Relaxed point defects in ZnPSeS2 (C2/m)

Each is one defect in a periodic cell, named by the atoms that it adds and removes. Nearby atoms may have rearranged, and its site needn't be the most stable one. Unless it was free, the lattice is the bulk crystal's, which may come from another functional.

Zn in place of one P atom (P9S20Se10Zn11, charge +1), loosely relaxed in r2SCAN+rVV10:
50
Lattice="0 -10.396 0 8.1124 0 -6.6268 7.1598 -5.198 6.6109" pbc="T T T"
P 8.136 -5.182 -5.568
S 9.044 -6.953 -5.104
S 9.133 -3.485 -5.087
Se 9.19 -10.455 -4.903
S 6.131 -8.647 -4.935
Se 6.066 -5.128 -4.882
S 6.129 -1.596 -4.888
Zn 9.18 -11.445 -2.72
Se 7.994 -5.51 -1.83
Se 5.117 -10.412 -1.728
S 4.911 -3.588 -1.572
S 7.971 -2.534 -1.641
S 2.097 -1.716 -1.552
S 2.087 -8.649 -1.46
S 8.175 -7.731 -1.496
S 4.823 -6.923 -1.495
S 11.325 -6.855 -1.523
S 11.297 -3.441 -1.542
Se 10.591 -10.183 -1.265
P 12.248 -5.158 -1.054
P 3.037 -10.388 -1.03
P 5.864 -5.266 -1.035
Zn 6.24 -8.497 -0.285
Zn 6.208 -12.255 -0.2
Zn 9.335 -3.347 0.044
Zn 3.042 -3.514 0.064
Zn 12.286 -12.167 0.176
Zn 12.346 -8.388 0.192
Zn 3.083 -7.047 0.282
Zn 9.135 -7.062 0.539
P 9.552 -10.359 0.731
Se 7.378 -10.324 1.117
P 3.242 -10.446 1.173
P 6.116 -5.191 1.175
P 12.305 -5.129 1.152
S 4.188 -12.157 1.594
S 10.234 -12.084 1.566
S 7.075 -3.491 1.614
S 4.184 -8.771 1.718
S 10.316 -8.722 1.697
Se 10.149 -5.092 1.719
S 7.005 -6.903 1.757
Se 4.004 -5.199 1.808
Se 9.08 -10.403 4.82
S 5.911 -11.95 5.002
Se 6.259 -5.095 4.998
S 6.026 -8.609 5.074
P 7.042 -10.32 5.473
Zn 7.019 -13.577 6.415
Zn 7.232 -6.962 6.479

Zn in place of one P atom (P9S20Se10Zn11, charge -1), loosely relaxed in r2SCAN+rVV10:
50
Lattice="0 -10.396 0 8.1124 0 -6.6268 7.1598 -5.198 6.6109" pbc="T T T"
P 8.15 -5.179 -5.529
S 9.127 -6.881 -5.027
S 9.124 -3.476 -5.029
Se 9.084 -10.396 -4.875
Zn 9.28 -10.777 -2.259
Se 11.539 -10.284 -1.94
S 7.906 -2.078 -1.875
S 11.299 -3.449 -1.773
Se 8.141 -5.537 -1.681
Se 2.121 -5.175 -1.687
Se 5.101 -10.419 -1.646
S 11.158 -6.843 -1.6
S 5.054 -3.642 -1.562
S 2.011 -8.723 -1.514
S 5.107 -7.059 -1.477
S 2.061 -1.728 -1.498
P 12.178 -5.162 -1.166
P 3.01 -10.411 -1.02
P 6.048 -5.318 -1.042
S 8.361 -9.024 -0.892
Zn 9.175 -3.414 -0.49
Zn 12.197 -11.945 -0.293
Zn 6.342 -12.192 -0.16
Zn 12.079 -8.661 -0.146
Zn 15.21 -13.756 0.019
Zn 3.039 -6.954 -0.03
Zn 15.214 -7.017 0.027
Zn 3.107 -3.443 0.078
Zn 6.034 -8.704 0.205
Zn 9.162 -6.831 0.309
P 9.024 -10.04 0.853
S 10.02 -11.82 1.001
P 12.238 -5.089 1.032
P 3.121 -10.41 1.181
P 6.148 -5.213 1.155
S 13.198 -13.765 1.487
S 4.097 -12.101 1.639
Se 13.207 -10.349 1.645
S 3.984 -8.644 1.642
S 13.114 -6.836 1.553
Se 10.129 -4.863 1.605
S 7.111 -3.506 1.57
S 10.222 -8.596 1.671
S 7.079 -6.916 1.731
Se 4.041 -5.234 1.741
Se 7.071 -10.472 1.768
S 6.281 -12.122 4.997
S 6.263 -8.646 5.019
Se 6.196 -5.204 4.954
P 7.178 -10.382 5.506

Zn in place of one P atom (P9S20Se10Zn11, charge -3), relaxed in r2SCAN+rVV10:
50
Lattice="0 -10.396 0 8.1124 0 -6.6268 7.1598 -5.198 6.6109" pbc="T T T"
Zn 8.103 -8.635 -6.604
Zn 8.098 -1.774 -6.607
P 8.172 -5.198 -5.491
S 9.154 -6.908 -5.013
S 9.159 -3.49 -5.019
Se 9.12 -10.398 -4.924
Se 6.101 -5.2 -4.867
Se 5.072 -10.405 -1.786
Se 11.473 -10.387 -1.788
S 8.017 -12.329 -1.678
S 8.014 -8.464 -1.674
S 11.21 -6.896 -1.714
Se 2.088 -5.206 -1.67
S 11.22 -3.494 -1.717
S 2.025 -8.691 -1.566
Se 8.105 -5.201 -1.643
S 2.017 -1.71 -1.565
Zn 9.122 -10.396 -1.527
S 5.015 -6.89 -1.492
S 5.022 -3.514 -1.504
P 12.157 -5.198 -1.21
P 3.008 -10.399 -1.117
P 6.031 -5.202 -1.022
Zn 6.318 -12.099 -0.112
Zn 12.056 -12.065 -0.105
Zn 6.311 -8.707 -0.116
Zn 12.044 -8.707 -0.1
Zn 9.109 -7.12 -0.106
Zn 9.134 -3.271 -0.12
Zn 3.083 -3.455 0.047
Zn 3.074 -6.942 0.067
P 9.231 -10.394 0.831
P 12.231 -5.197 0.988
P 3.125 -10.396 1.084
P 6.164 -5.196 1.175
S 13.199 -13.88 1.479
S 10.188 -12.106 1.535
S 10.178 -8.68 1.54
S 13.19 -6.919 1.473
S 4.09 -12.096 1.55
S 4.091 -8.695 1.551
Se 10.139 -5.192 1.568
Se 7.145 -10.396 1.657
S 7.09 -6.904 1.668
S 7.096 -3.487 1.658
Se 4.051 -5.191 1.773
Se 6.175 -5.203 4.896
S 6.245 -12.135 5.063
S 6.25 -8.666 5.052
P 7.154 -10.399 5.543

Zn in place of one P atom (P9S20Se10Zn11, charge -2, atomic moments summing to 0.7 μB), relaxed in r2SCAN+rVV10:
50
Lattice="0 -10.396 0 8.1124 0 -6.6268 7.1598 -5.198 6.6109" pbc="T T T"
P 8.173 -5.201 -5.514
S 9.147 -6.915 -5.026
S 9.15 -3.489 -5.03
Se 9.126 -10.395 -4.926
Se 6.097 -5.204 -4.899
Se 5.101 -10.402 -1.763
Se 11.461 -10.396 -1.813
Se 8.059 -5.189 -1.76
S 11.201 -6.902 -1.705
Se 2.084 -5.204 -1.68
S 11.201 -3.501 -1.702
S 8.021 -12.403 -1.564
S 2.04 -8.697 -1.589
S 8.012 -8.398 -1.594
S 4.996 -3.504 -1.55
S 2.031 -1.705 -1.585
Zn 9.133 -10.395 -1.524
S 4.993 -6.897 -1.535
P 12.156 -5.201 -1.215
P 3.019 -10.399 -1.12
P 5.967 -5.198 -1.07
Zn 12.101 -12.052 -0.114
Zn 12.098 -8.729 -0.119
Zn 15.264 -13.824 -0.017
Zn 6.237 -12.12 -0.032
Zn 6.249 -8.679 -0.044
Zn 9.197 -7.122 0.003
Zn 15.264 -6.97 -0.012
Zn 3.043 -6.945 0.049
Zn 3.055 -3.446 0.033
Zn 9.23 -3.266 0.022
P 9.224 -10.395 0.856
P 12.247 -5.201 0.981
P 3.131 -10.397 1.082
P 6.151 -5.197 1.13
S 13.193 -13.88 1.48
S 4.095 -8.689 1.546
S 13.188 -6.922 1.48
S 4.093 -12.104 1.552
S 10.223 -12.07 1.569
S 10.213 -8.707 1.552
S 7.09 -6.899 1.631
Se 10.127 -5.197 1.555
S 7.093 -3.497 1.632
Se 7.149 -10.396 1.685
Se 4.049 -5.191 1.745
Se 6.175 -5.2 4.888
S 6.238 -12.135 5.04
S 6.246 -8.66 5.036
P 7.149 -10.398 5.523

Zn in place of one Se atom (P10S20Se9Zn11, charge +2), relaxed in r2SCAN+rVV10:
50
Lattice="0 -10.396 0 8.1124 0 -6.6268 7.1598 -5.198 6.6109" pbc="T T T"
P 8.126 -5.114 -5.577
S 6.645 -1.484 -5.239
S 6.314 -8.547 -5.146
S 9.265 -3.474 -5.105
S 9.047 -6.811 -5.024
Zn 8.849 -11.521 -4.255
S 8.164 -11.893 -2.064
Se 11.223 -10.415 -1.817
S 8.169 -8.556 -1.682
Se 8.199 -5.087 -1.638
S 5.103 -6.892 -1.545
S 11.258 -6.9 -1.516
S 11.118 -3.487 -1.511
S 5.143 -3.439 -1.477
S 2.036 -1.706 -1.523
Se 5 -10.439 -1.408
P 9.111 -10.3 -1.282
S 2.016 -8.665 -1.344
P 12.186 -5.14 -1.119
P 6.082 -5.189 -1.038
P 2.901 -10.419 -0.78
Zn 12.25 -8.752 -0.271
Zn 6.194 -8.589 -0.061
Zn 9.176 -6.985 -0.06
Zn 3.082 -3.578 -0.068
Zn 12.162 -12.079 0.014
Zn 3.1 -7.073 0.213
Zn 5.84 -12.257 0.346
Zn 9.25 -3.759 0.288
P 9.172 -10.436 0.928
P 12.524 -5.088 1.061
P 6.192 -5.251 1.156
S 10.139 -12.154 1.446
P 2.821 -10.533 1.434
S 10.16 -8.746 1.454
Se 7.09 -10.407 1.597
Se 13.169 -10.179 1.605
S 7.211 -6.946 1.587
Se 4.082 -5.275 1.748
S 7.174 -3.543 1.667
S 3.942 -12.228 1.781
S 3.797 -8.791 1.854
Se 10.512 -5.329 1.891
Se 6.094 -5.016 4.669
S 6.117 -8.706 4.791
S 6.072 -11.967 4.903
Se 9.24 -10.441 4.852
P 7.156 -10.338 5.436
Zn 7.013 -6.908 5.934
Zn 7.009 -13.609 6.296

Zn in place of one Se atom (P10S20Se9Zn11, charge +4), loosely relaxed in r2SCAN+rVV10:
50
Lattice="0 -10.396 0 8.1124 0 -6.6268 7.1598 -5.198 6.6109" pbc="T T T"
P 8.168 -5.196 -5.625
S 9.177 -3.451 -5.29
S 7.211 -8.68 -5.181
S 9.27 -6.735 -4.98
Zn 8.816 -10.38 -4.869
S 6.968 -1.509 -4.843
Se 4.87 -10.452 -1.956
Se 10.927 -10.429 -1.94
Se 8.146 -5.201 -1.697
S 7.899 -8.718 -1.62
S 7.854 -12.085 -1.519
S 5.071 -6.921 -1.499
S 5.092 -3.47 -1.479
S 11.199 -3.526 -1.176
P 2.769 -10.452 -1.129
P 8.897 -10.397 -1.097
S 11.163 -6.894 -1.119
P 6.049 -5.205 -1.036
P 12.225 -5.22 -0.763
Zn 12.108 -8.922 -0.187
Zn 12.081 -11.874 -0.138
Zn 8.901 -7.093 -0.133
Zn 8.937 -3.317 -0.138
Zn 3.035 -6.867 0.001
Zn 3.109 -3.626 -0.05
Zn 6.088 -8.481 0.233
Zn 6.152 -12.346 0.382
P 2.981 -10.418 1.072
P 9.14 -10.364 1.092
P 6.187 -5.212 1.168
P 13.002 -5.06 1.346
S 3.979 -12.138 1.512
S 10.129 -12.086 1.506
S 3.968 -8.687 1.508
S 10.137 -8.656 1.493
Se 13.19 -10.362 1.617
Se 7.024 -10.369 1.707
S 7.235 -6.883 1.661
S 7.298 -3.579 1.697
Se 4.097 -5.206 1.801
Se 11.138 -15.096 2.506
S 5.905 -12.041 4.827
Se 9.149 -10.475 4.766
Se 5.991 -5.397 4.765
S 9.154 -13.846 4.945
S 5.98 -8.813 4.859
S 9.088 -6.971 4.893
P 7.062 -10.458 5.391
Zn 6.991 -13.832 5.753
Zn 7.105 -7.277 6.179

Zn in place of one Se atom (P10S20Se9Zn11, charge -2), loosely relaxed in r2SCAN+rVV10:
50
Lattice="0 -10.396 0 8.1124 0 -6.6268 7.1598 -5.198 6.6109" pbc="T T T"
P 8.285 -4.918 -5.193
S 9.064 -2.951 -5.229
S 9.151 -7.754 -5.145
S 6.069 -8.723 -4.956
Se 6.079 -5.019 -4.796
Zn 9.37 -9.839 -4.317
P 9.023 -10.374 -2.113
Se 5.101 -10.506 -1.805
Se 11.224 -10.313 -1.808
S 8.107 -12.183 -1.695
S 2.173 -8.733 -1.729
S 2.043 -1.743 -1.655
S 8.034 -8.598 -1.593
S 11.249 -6.878 -1.622
Se 8.153 -5.208 -1.6
S 11.245 -3.431 -1.628
S 5.029 -6.904 -1.538
Se 2.007 -5.294 -1.532
S 5.103 -3.51 -1.537
P 3.024 -10.462 -1.128
P 12.12 -5.146 -1.1
P 6.018 -5.237 -1.045
Zn 6.207 -8.92 -0.062
Zn 6.19 -12.115 -0.003
Zn 3.042 -3.439 0.007
Zn 9.207 -3.34 0.019
Zn 12.092 -8.648 0.117
Zn 9.114 -7.027 0.056
Zn 3.021 -7.133 0.245
Zn 12.286 -12.094 0.282
P 9.241 -10.399 0.699
P 3.179 -10.468 1.095
P 12.21 -5.151 1.102
P 6.111 -5.235 1.156
S 4.341 -8.809 1.448
S 4.2 -12.18 1.479
S 10.231 -12.076 1.494
S 10.123 -8.677 1.522
S 13.201 -6.839 1.556
S 7.075 -3.527 1.641
Se 7.236 -10.488 1.677
S 7.063 -6.928 1.659
Se 10.097 -5.184 1.654
Se 3.978 -5.226 1.758
Se 6.169 -5.175 4.929
S 6.064 -8.775 5.026
S 6.02 -11.98 5.23
P 7.115 -10.34 5.819
Zn 7.219 -13.734 6.208
Zn 6.926 -7.05 6.337

Zn in place of one Se atom (P10S20Se9Zn11, charge -4), loosely relaxed in r2SCAN+rVV10:
50
Lattice="0 -10.396 0 8.1124 0 -6.6268 7.1598 -5.198 6.6109" pbc="T T T"
Zn 8.107 -8.78 -6.571
Zn 8.071 -1.09 -6.229
P 8.234 -4.999 -5.163
S 9.002 -3.042 -5.128
S 9.31 -7.725 -4.838
Se 6.018 -5.036 -4.822
Zn 9.191 -10.036 -4.653
P 9.06 -10.403 -2.346
Se 11.255 -10.401 -1.863
Se 5.065 -10.502 -1.836
S 8.115 -12.154 -1.745
S 8.087 -8.654 -1.682
Se 8.161 -5.196 -1.651
S 11.184 -3.497 -1.698
S 2.092 -8.741 -1.583
S 5.081 -6.901 -1.601
S 11.171 -6.937 -1.624
S 5.108 -3.502 -1.565
S 1.998 -1.708 -1.531
Se 2.019 -5.299 -1.425
P 12.105 -5.202 -1.174
P 6.028 -5.226 -1.098
P 3.018 -10.443 -1.038
Zn 6.24 -8.95 -0.181
Zn 9.228 -3.322 -0.063
Zn 6.176 -12.115 -0.041
Zn 12.22 -8.648 0.002
Zn 9.156 -7.031 -0.028
Zn 12.225 -12.007 0.108
Zn 2.89 -3.37 0.124
Zn 2.914 -7.16 0.324
P 9.269 -10.395 0.628
P 12.155 -5.146 1.041
P 6.144 -5.219 1.103
P 3.261 -10.39 1.181
S 10.234 -12.08 1.447
S 4.475 -8.74 1.393
S 10.164 -8.674 1.444
S 4.241 -12.163 1.482
S 13.133 -13.878 1.581
Se 7.267 -10.474 1.625
S 7.123 -6.895 1.602
S 13.102 -6.839 1.561
Se 10.068 -5.158 1.634
S 7.102 -3.505 1.582
Se 4.026 -5.21 1.729
Se 6.066 -5.289 4.816
S 6.107 -8.82 5.078
S 6.148 -12.15 5.346
P 7.084 -10.383 5.866

Zn in place of one Se atom (P10S20Se9Zn11, charge +1, atomic moments summing to 0.6 μB), relaxed in r2SCAN+rVV10:
50
Lattice="0 -10.396 0 8.1124 0 -6.6268 7.1598 -5.198 6.6109" pbc="T T T"
P 8.131 -5.354 -5.592
S 9.112 -7.079 -5.155
S 9.1 -3.671 -5.025
S 6.639 -9.121 -4.875
Zn 8.546 -10.758 -4.61
S 8.247 -11.677 -2.434
Se 11.26 -10.147 -1.893
S 8.14 -8.417 -1.633
S 5.18 -6.822 -1.559
S 11.224 -6.821 -1.56
Se 8.23 -4.927 -1.555
Se 5.069 -10.435 -1.493
S 2.086 -8.7 -1.523
S 11.269 -3.47 -1.476
S 5.145 -3.393 -1.455
S 2.073 -1.738 -1.487
P 9.106 -10.176 -1.423
P 12.249 -5.17 -1.032
P 6.101 -5.112 -0.991
P 2.964 -10.414 -0.868
Zn 12.196 -11.94 -0.394
Zn 12.162 -8.643 -0.058
Zn 6.055 -8.59 0.039
Zn 9.203 -6.89 -0.02
Zn 3.043 -3.5 0.012
Zn 3.111 -7 0.062
Zn 5.759 -12.191 0.347
Zn 9.104 -3.665 0.418
P 9.147 -10.441 0.802
P 12.445 -5.35 1.169
P 6.159 -5.203 1.209
S 10.172 -12.128 1.264
P 2.885 -10.336 1.35
S 10.121 -8.782 1.443
Se 13.171 -10.647 1.567
Se 7.116 -10.412 1.584
S 4.095 -8.661 1.632
S 13.205 -7.19 1.558
S 7.193 -6.885 1.629
S 3.839 -12.129 1.767
Se 4.045 -5.196 1.762
S 7.074 -3.472 1.76
Se 10.366 -5.26 1.902
S 6.15 -12.064 4.817
Se 9.28 -10.452 4.877
Se 6.202 -5.262 4.903
S 6.215 -8.698 4.986
P 7.176 -10.413 5.441
Zn 7.091 -13.717 6.263
Zn 7.203 -7.117 6.557

Zn in place of one Se atom (P10S20Se9Zn11, charge +3, atomic moments summing to 0.6 μB), relaxed in r2SCAN+rVV10:
50
Lattice="0 -10.396 0 8.1124 0 -6.6268 7.1598 -5.198 6.6109" pbc="T T T"
P 8.179 -5.195 -5.616
S 9.176 -3.455 -5.252
S 7.06 -8.707 -5.18
S 9.241 -6.762 -4.985
S 6.889 -1.518 -4.921
Zn 8.704 -10.362 -4.8
Se 11.025 -10.41 -1.905
S 7.988 -8.723 -1.679
Se 8.159 -5.197 -1.699
S 7.98 -12.082 -1.606
Se 4.98 -10.413 -1.563
S 2.025 -8.659 -1.575
S 1.999 -1.736 -1.616
S 5.067 -6.916 -1.532
S 5.093 -3.468 -1.521
S 11.215 -3.521 -1.302
S 11.173 -6.903 -1.203
P 8.973 -10.393 -1.125
P 6.048 -5.203 -1.072
P 2.855 -10.422 -0.969
P 12.228 -5.215 -0.849
Zn 12.143 -8.88 -0.176
Zn 12.095 -11.923 -0.141
Zn 8.927 -7.104 -0.132
Zn 8.982 -3.299 -0.139
Zn 3.027 -6.889 0.026
Zn 3.105 -3.559 -0.042
Zn 6.029 -12.239 0.249
Zn 5.966 -8.574 0.155
P 9.167 -10.375 1.065
P 6.189 -5.204 1.126
P 2.921 -10.406 1.231
P 12.848 -5.091 1.299
S 10.153 -12.108 1.498
S 10.153 -8.656 1.496
S 3.94 -12.13 1.649
Se 13.199 -10.364 1.607
S 3.929 -8.672 1.644
S 7.196 -6.906 1.596
S 7.241 -3.527 1.615
Se 7.056 -10.377 1.696
Se 4.097 -5.198 1.755
Se 10.962 -4.928 2.324
Se 6.022 -5.38 4.713
S 5.96 -12.044 4.84
Se 9.178 -10.457 4.766
S 6.023 -8.803 4.86
P 7.101 -10.449 5.402
Zn 7.008 -13.845 5.805
Zn 7.113 -7.237 6.18

Zn in place of one Se atom (P10S20Se9Zn11, charge -3, atomic moments summing to 0.6 μB), relaxed in r2SCAN+rVV10:
50
Lattice="0 -10.396 0 8.1124 0 -6.6268 7.1598 -5.198 6.6109" pbc="T T T"
Zn 8.054 -1.554 -6.489
S 9.171 -7.857 -5.166
P 8.277 -5.047 -5.106
S 9.104 -3.115 -5.022
Se 6.059 -5.039 -4.778
Zn 9.043 -10.137 -4.731
P 9.001 -10.384 -2.368
Se 11.181 -10.348 -1.9
Se 5.09 -10.525 -1.833
S 2.168 -8.756 -1.76
S 8.104 -12.153 -1.715
S 8.057 -8.631 -1.681
S 11.222 -6.872 -1.639
Se 8.153 -5.201 -1.595
S 11.236 -3.422 -1.63
S 2.011 -1.737 -1.554
S 5.04 -6.902 -1.533
S 5.093 -3.511 -1.512
Se 2 -5.27 -1.447
P 3.033 -10.455 -1.091
P 12.119 -5.147 -1.118
P 6.019 -5.232 -1.04
Zn 6.222 -8.957 -0.135
Zn 6.196 -12.107 -0.007
Zn 12.142 -8.653 0.045
Zn 9.144 -7.036 0.01
Zn 9.25 -3.3 -0.026
Zn 2.992 -3.41 0.118
Zn 12.271 -12.067 0.257
Zn 2.993 -7.154 0.295
P 9.264 -10.39 0.657
P 3.188 -10.428 1.138
P 12.188 -5.147 1.09
P 6.141 -5.236 1.158
S 4.404 -8.788 1.428
S 4.23 -12.155 1.481
S 10.235 -12.064 1.499
S 10.166 -8.668 1.475
S 13.202 -13.914 1.636
S 7.108 -6.923 1.641
S 13.124 -6.854 1.592
Se 10.08 -5.167 1.635
S 7.089 -3.517 1.633
Se 7.263 -10.459 1.67
Se 4.009 -5.235 1.766
Se 6.125 -5.181 4.878
S 6.016 -11.913 5.236
S 6.141 -8.627 5.235
P 7.106 -10.29 5.901
Zn 7.218 -13.745 6.159

Zn in place of one S atom (P10S19Se10Zn11, charge +2), relaxed in r2SCAN+rVV10:
50
Lattice="0 -10.396 0 8.1124 0 -6.6268 7.1598 -5.198 6.6109" pbc="T T T"
P 8.287 -5.284 -5.352
Se 8.755 -9.626 -5.071
S 9.153 -3.446 -5.051
Zn 9.508 -7.266 -4.772
Se 6.154 -5.334 -4.787
S 8.297 -12.115 -1.65
S 5.33 -6.946 -1.732
Se 8.222 -5.177 -1.708
Se 5.131 -10.412 -1.551
S 8.258 -8.694 -1.591
S 11.137 -6.92 -1.598
S 5.111 -3.468 -1.625
Se 11.322 -10.331 -1.506
S 11.263 -3.467 -1.541
S 2.048 -1.758 -1.354
P 6.117 -5.156 -1.138
P 12.126 -5.241 -1.101
P 3.023 -10.414 -1.002
P 9.2 -10.415 -1.034
Zn 3.238 -7.14 -0.767
Zn 6.354 -12.221 -0.159
Zn 6.387 -8.59 -0.078
Zn 15.059 -7.264 -0.098
Zn 9.2 -6.972 0.001
Zn 3.106 -3.519 -0.033
Zn 9.241 -3.473 0.042
Zn 12.26 -12.252 0.14
Zn 12.075 -8.773 0.342
P 12.227 -5.279 1.112
P 6.139 -5.157 1.073
P 9.146 -10.432 1.17
P 2.868 -10.024 1.174
S 3.576 -8.029 1.432
S 7.171 -3.464 1.517
S 13.24 -7.001 1.564
S 7.039 -6.904 1.578
S 13.062 -13.97 1.744
S 10.143 -12.125 1.663
Se 6.992 -10.437 1.653
S 10.051 -8.715 1.733
Se 10.123 -5.335 1.693
Se 4.087 -4.898 1.762
S 3.774 -11.554 1.971
S 9.302 -14.05 4.621
Se 6.076 -5.513 4.777
Se 9.224 -10.447 4.898
S 6.165 -8.937 5.045
S 6.138 -12.232 5.12
P 7.165 -10.56 5.669
Zn 7.283 -14.097 5.829

Zn in place of one S atom (P10S19Se10Zn11, charge -2), loosely relaxed in r2SCAN+rVV10:
50
Lattice="0 -10.396 0 8.1124 0 -6.6268 7.1598 -5.198 6.6109" pbc="T T T"
Zn 9.3 -7.292 -5.238
P 8.037 -5.17 -5.244
S 6.12 -1.571 -4.966
S 8.828 -3.279 -4.908
Se 9.289 -10.511 -4.832
Se 5.192 -10.439 -1.688
Se 11.245 -10.369 -1.747
S 8.199 -8.695 -1.653
Se 8.242 -5.295 -1.749
S 5.183 -3.561 -1.72
S 8.2 -12.098 -1.65
S 2.193 -8.679 -1.642
S 5.277 -6.95 -1.647
Se 2.013 -4.898 -1.578
S 11.236 -3.461 -1.617
S 11.278 -6.889 -1.508
P 9.156 -10.391 -1.154
P 3.078 -10.418 -1.113
P 6.143 -5.177 -1.064
P 12.196 -5.153 -1.051
Zn 3.209 -6.867 -0.583
Zn 9.225 -3.491 -0.155
Zn 15.049 -13.592 -0.126
Zn 6.114 -12.304 -0.095
Zn 0.153 -1.64 -0.06
Zn 12.179 -12.04 -0.028
Zn 6.129 -8.647 0.029
Zn 12.275 -8.505 0.096
Zn 9.054 -6.95 0.069
Zn 2.745 -3.917 0.779
P 9.233 -10.386 1.048
P 3.207 -10.636 1.098
P 6.123 -5.093 1.15
P 12.246 -5.128 1.154
S 7.377 -3.438 1.362
S 4.115 -2.091 1.41
S 10.222 -12.067 1.545
S 10.133 -8.632 1.544
S 7.11 -6.889 1.535
S 13.165 -13.789 1.588
Se 7.152 -10.378 1.664
Se 13.024 -10.309 1.679
Se 3.237 -6.107 1.725
Se 10.147 -5.174 1.697
S 4.337 -9.149 1.763
S 6.066 -11.861 4.939
S 9.182 -6.791 4.895
Se 6.188 -5.05 4.945
S 6.158 -8.55 5.175
P 7.071 -10.282 5.727

Zn in place of one S atom (P10S19Se10Zn11, charge -4), loosely relaxed in r2SCAN+rVV10:
50
Lattice="0 -10.396 0 8.1124 0 -6.6268 7.1598 -5.198 6.6109" pbc="T T T"
P 8.23 -5.243 -5.587
S 8.957 -3.304 -5.383
Zn 8.457 -8.381 -5.315
S 6.157 -1.623 -5.024
Se 9.243 -10.692 -4.898
Zn 9.417 -6.61 -3.909
Se 11.197 -10.39 -1.819
Se 8.092 -5.254 -1.792
S 8.185 -12.105 -1.691
S 2.189 -8.79 -1.72
S 8.132 -8.7 -1.656
S 2.185 -1.762 -1.738
Se 5.221 -10.475 -1.648
S 11.262 -3.474 -1.61
S 5.128 -6.927 -1.497
S 11.224 -6.878 -1.531
S 4.99 -3.591 -1.439
P 9.122 -10.389 -1.193
P 3.088 -10.463 -1.137
P 12.26 -5.167 -1.089
P 6.013 -5.243 -0.852
Zn 9.224 -3.551 -0.266
Zn 12.349 -12.053 -0.064
Zn 12.332 -8.608 -0.102
Zn 6.128 -12.256 0.03
Zn 6.002 -8.544 0.046
Zn 1.986 -7.069 -0.005
Zn 9.078 -6.924 -0.046
Zn 2.97 -3.833 0.173
P 9.264 -10.378 1.002
P 3.214 -10.586 1.087
P 12.321 -5.164 1.125
S 10.199 -8.636 1.445
P 6.191 -5.088 1.37
S 7.49 -3.41 1.351
S 4.128 -12.358 1.52
S 10.286 -12.026 1.493
Se 3.401 -5.793 1.547
S 13.201 -13.798 1.649
Se 7.171 -10.349 1.624
Se 13.206 -10.288 1.563
S 7.232 -6.897 1.554
S 4.177 -8.962 1.698
Se 10.219 -5.154 1.663
Se 9.054 -10.428 4.733
S 5.961 -11.953 4.836
S 6.051 -8.564 4.803
Se 6.213 -5.026 4.922
P 6.964 -10.314 5.416
Zn 7.271 -6.97 6.161

Zn in place of one S atom (P10S19Se10Zn11, charge +1, atomic moments summing to 0.6 μB), relaxed in r2SCAN+rVV10:
50
Lattice="0 -10.396 0 8.1124 0 -6.6268 7.1598 -5.198 6.6109" pbc="T T T"
P 8.293 -5.261 -5.259
Se 8.972 -9.893 -5.065
S 9.089 -3.338 -5.042
Se 6.099 -5.272 -4.799
Zn 9.85 -7.327 -3.994
Se 5.13 -10.395 -1.7
Se 11.246 -10.361 -1.655
S 5.264 -6.912 -1.725
S 11.14 -6.906 -1.654
Se 8.171 -5.13 -1.729
S 8.204 -12.101 -1.645
S 8.161 -8.676 -1.59
Se 2.049 -5.212 -1.621
S 5.037 -3.455 -1.582
S 11.252 -3.445 -1.596
S 2.035 -1.763 -1.538
P 3.016 -10.443 -1.173
P 9.139 -10.395 -1.1
P 12.131 -5.2 -1.148
P 6.065 -5.137 -1.133
Zn 3.218 -7.099 -0.592
Zn 6.196 -12.164 -0.12
Zn 15.072 -7.162 -0.06
Zn 6.183 -8.608 0.024
Zn 9.149 -6.949 -0.039
Zn 9.178 -3.422 -0.001
Zn 12.279 -12.234 0.143
Zn 3.042 -3.369 0.149
Zn 12.176 -8.83 0.205
P 2.999 -10.207 1.023
P 9.162 -10.401 1.105
P 6.12 -5.167 1.073
P 12.22 -5.245 1.065
S 3.896 -8.373 1.355
S 13.172 -6.976 1.537
S 7.089 -3.444 1.53
S 10.144 -12.108 1.591
S 10.099 -8.691 1.621
S 7.092 -6.877 1.563
Se 10.108 -5.26 1.63
S 13.148 -13.976 1.666
S 3.927 -11.836 1.707
Se 7.035 -10.427 1.674
Se 4.036 -5.097 1.717
S 9.261 -13.979 4.68
Se 6.105 -5.436 4.792
S 6.128 -8.896 5.099
S 6.165 -12.206 5.209
P 7.159 -10.509 5.773
Zn 7.289 -14.069 6.036

Zn in place of one S atom (P10S19Se10Zn11, charge -1, atomic moments summing to 0.6 μB), loosely relaxed in r2SCAN+rVV10:
50
Lattice="0 -10.396 0 8.1124 0 -6.6268 7.1598 -5.198 6.6109" pbc="T T T"
P 8.006 -5.176 -5.281
Zn 9.309 -7.261 -5.025
S 6.131 -1.592 -5.008
Se 9.231 -10.38 -4.866
S 8.826 -3.314 -4.866
Se 11.251 -10.397 -1.756
Se 8.234 -5.285 -1.763
S 8.166 -12.082 -1.673
Se 5.129 -10.389 -1.713
S 8.21 -8.691 -1.665
S 5.273 -6.938 -1.652
S 5.171 -3.527 -1.693
Se 2.04 -4.847 -1.557
S 11.227 -3.462 -1.638
S 2.097 -8.612 -1.511
S 11.233 -6.906 -1.504
P 9.154 -10.399 -1.166
P 3.039 -10.391 -1.082
P 6.14 -5.159 -1.073
P 12.174 -5.164 -1.09
Zn 3.236 -6.807 -0.564
Zn 9.2 -3.471 -0.183
Zn 6.118 -12.282 -0.076
Zn 12.178 -12.074 -0.021
Zn 6.163 -8.634 0.015
Zn 9.094 -6.938 0.043
Zn 0.066 -1.691 -0.046
Zn 12.24 -8.539 0.062
Zn 2.743 -3.905 0.798
P 9.236 -10.391 1.037
P 3.204 -10.588 1.118
P 6.14 -5.102 1.135
P 12.286 -5.129 1.112
S 7.373 -3.443 1.374
S 4.069 -2.05 1.444
S 13.3 -13.805 1.501
S 10.207 -12.085 1.533
S 10.139 -8.642 1.546
S 7.155 -6.884 1.511
Se 7.144 -10.386 1.645
Se 13.014 -10.313 1.681
Se 10.206 -5.118 1.707
S 4.34 -9.12 1.785
Se 3.263 -6.095 1.752
Se 6.145 -5.148 4.848
S 9.117 -6.736 4.917
S 6.182 -11.974 5.029
S 6.137 -8.612 5.139
P 7.1 -10.301 5.716
Zn 7.082 -13.808 6.45
